Relaxed structures from a DFT study of GeTe (R3m); polar rhombohedral structure, in tension along [10-10]

They can include metastable forms, forms that only their symmetry keeps from distorting, and reference structures, such as a clean host or a free molecule. Many lattices were held, and may come from another functional.

The crystal (GeTe), relaxed in r2SCAN with its tensile strain held at 1% and its other strains free:
{"group": "Cm", "cell": {"a": 7.329, "b": 4.179, "c": 4.423, "beta": 123.98}, "sites": [["Ge", "2a", 0.2669, 0.5, 0.3035], ["Te", "2a", 0.2331, 0, 0.6965]]}

The crystal (GeTe), relaxed in r2SCAN with its tensile strain held at 2.5% and its other strains free:
{"group": "Cm", "cell": {"a": 7.438, "b": 4.151, "c": 4.475, "beta": 125.55}, "sites": [["Ge", "2a", 0.2392, 0, 0.6985], ["Te", "2a", 0.2608, 0.5, 0.3015]]}

The crystal (GeTe), relaxed in r2SCAN with its tensile strain held at 1.75% and its other strains free:
{"group": "Cm", "cell": {"a": 7.384, "b": 4.166, "c": 4.444, "beta": 124.65}, "sites": [["Ge", "2a", 0.235, 0, 0.697], ["Te", "2a", 0.265, 0.5, 0.303]]}

The crystal (GeTe), relaxed in r2SCAN with its tensile strain held at 5% and its other strains free:
{"group": "Cm", "cell": {"a": 7.286, "b": 4.193, "c": 4.376, "beta": 124.17}, "sites": [["Ge", "2a", 0.2343, 0.5, 0.1994], ["Te", "2a", 0.2657, 0, 0.8006]]}

The crystal (GeTe), relaxed in r2SCAN with its tensile strain held at 2.13% and its other strains free:
{"group": "Cm", "cell": {"a": 7.411, "b": 4.156, "c": 4.468, "beta": 125.04}, "sites": [["Ge", "2a", 0.2365, 0, 0.6968], ["Te", "2a", 0.2635, 0.5, 0.3032]]}

The crystal (GeTe), relaxed in PBEsol with its tensile strain held at 2.5% and its other strains free:
{"group": "Cm", "cell": {"a": 7.205, "b": 4.162, "c": 4.238, "beta": 124.45}, "sites": [["Ge", "2a", 0.2612, 0, 0.7835], ["Te", "2a", 0.2388, 0.5, 0.2165]]}

The crystal (GeTe), relaxed in PBEsol with its tensile strain held at 0.5% and its other strains free:
{"group": "Cm", "cell": {"a": 7.249, "b": 4.16, "c": 4.239, "beta": 124.94}, "sites": [["Ge", "2a", 0.2605, 0.5, 0.2829], ["Te", "2a", 0.2395, 0, 0.7171]]}

The crystal (GeTe), relaxed in PBEsol with its tensile strain held at 1.75% and its other strains free:
{"group": "Cm", "cell": {"a": 7.22, "b": 4.165, "c": 4.228, "beta": 124.84}, "sites": [["Ge", "2a", 0.2398, 0.5, 0.2175], ["Te", "2a", 0.2602, 0, 0.7825]]}

The crystal (GeTe), relaxed in PBEsol with its tensile strain held at 1.38% and its other strains free:
{"group": "Cm", "cell": {"a": 7.227, "b": 4.167, "c": 4.221, "beta": 125.02}, "sites": [["Ge", "2a", 0.2402, 0.5, 0.2185], ["Te", "2a", 0.2598, 0, 0.7815]]}

The crystal (GeTe), relaxed in PBEsol with its tensile strain held at 1.19% and its other strains free:
{"group": "Cm", "cell": {"a": 7.299, "b": 4.15, "c": 4.258, "beta": 125.58}, "sites": [["Ge", "2a", 0.2439, 0, 0.7188], ["Te", "2a", 0.2561, 0.5, 0.2812]]}

The crystal (GeTe), relaxed in PBEsol with its tensile strain held at 1% and its other strains free:
{"group": "Cm", "cell": {"a": 7.285, "b": 4.152, "c": 4.255, "beta": 125.35}, "sites": [["Ge", "2a", 0.2416, 0, 0.7174], ["Te", "2a", 0.2584, 0.5, 0.2826]]}

The crystal (GeTe), relaxed in RPBE with its tensile strain held at 1% and its other strains free:
{"group": "Cm", "cell": {"a": 7.453, "b": 4.25, "c": 4.529, "beta": 123.73}, "sites": [["Ge", "2a", 0.2321, 0, 0.6937], ["Te", "2a", 0.2679, 0.5, 0.3063]]}

The crystal (GeTe), relaxed in RPBE with its tensile strain held at 1.75% and its other strains free:
{"group": "Cm", "cell": {"a": 7.509, "b": 4.239, "c": 4.553, "beta": 124.42}, "sites": [["Ge", "2a", 0.2338, 0, 0.694], ["Te", "2a", 0.2662, 0.5, 0.306]]}

The crystal (GeTe), relaxed in RPBE with its tensile strain held at 5% and its other strains free:
{"group": "Cm", "cell": {"a": 7.424, "b": 4.266, "c": 4.469, "beta": 124.39}, "sites": [["Ge", "2a", 0.2351, 0.5, 0.1986], ["Te", "2a", 0.2649, 0, 0.8014]]}

The crystal (GeTe), relaxed in RPBE with its tensile strain held at 2.13% and its other strains free:
{"group": "Cm", "cell": {"a": 7.537, "b": 4.233, "c": 4.57, "beta": 124.85}, "sites": [["Ge", "2a", 0.2354, 0, 0.6944], ["Te", "2a", 0.2646, 0.5, 0.3056]]}

The crystal (GeTe), relaxed in RPBE with its tensile strain held at 3.75% and its other strains free:
{"group": "Cm", "cell": {"a": 7.458, "b": 4.265, "c": 4.465, "beta": 125.18}, "sites": [["Ge", "2a", 0.2384, 0.5, 0.201], ["Te", "2a", 0.2616, 0, 0.799]]}

The crystal (GeTe), relaxed in RPBE with its tensile strain held at 3.12% and its other strains free:
{"group": "Cm", "cell": {"a": 7.61, "b": 4.219, "c": 4.604, "beta": 126.46}, "sites": [["Ge", "2a", 0.2445, 0, 0.6998], ["Te", "2a", 0.2555, 0.5, 0.3002]]}

The crystal (GeTe), relaxed in RPBE with its tensile strain held at 2.81% and its other strains free:
{"group": "Cm", "cell": {"a": 7.587, "b": 4.221, "c": 4.603, "beta": 125.85}, "sites": [["Ge", "2a", 0.2401, 0, 0.6963], ["Te", "2a", 0.2599, 0.5, 0.3037]]}

The crystal (GeTe), relaxed in RPBE with its tensile strain held at 2.5% and its other strains free:
{"group": "Cm", "cell": {"a": 7.564, "b": 4.225, "c": 4.588, "beta": 125.29}, "sites": [["Ge", "2a", 0.237, 0, 0.6947], ["Te", "2a", 0.263, 0.5, 0.3053]]}
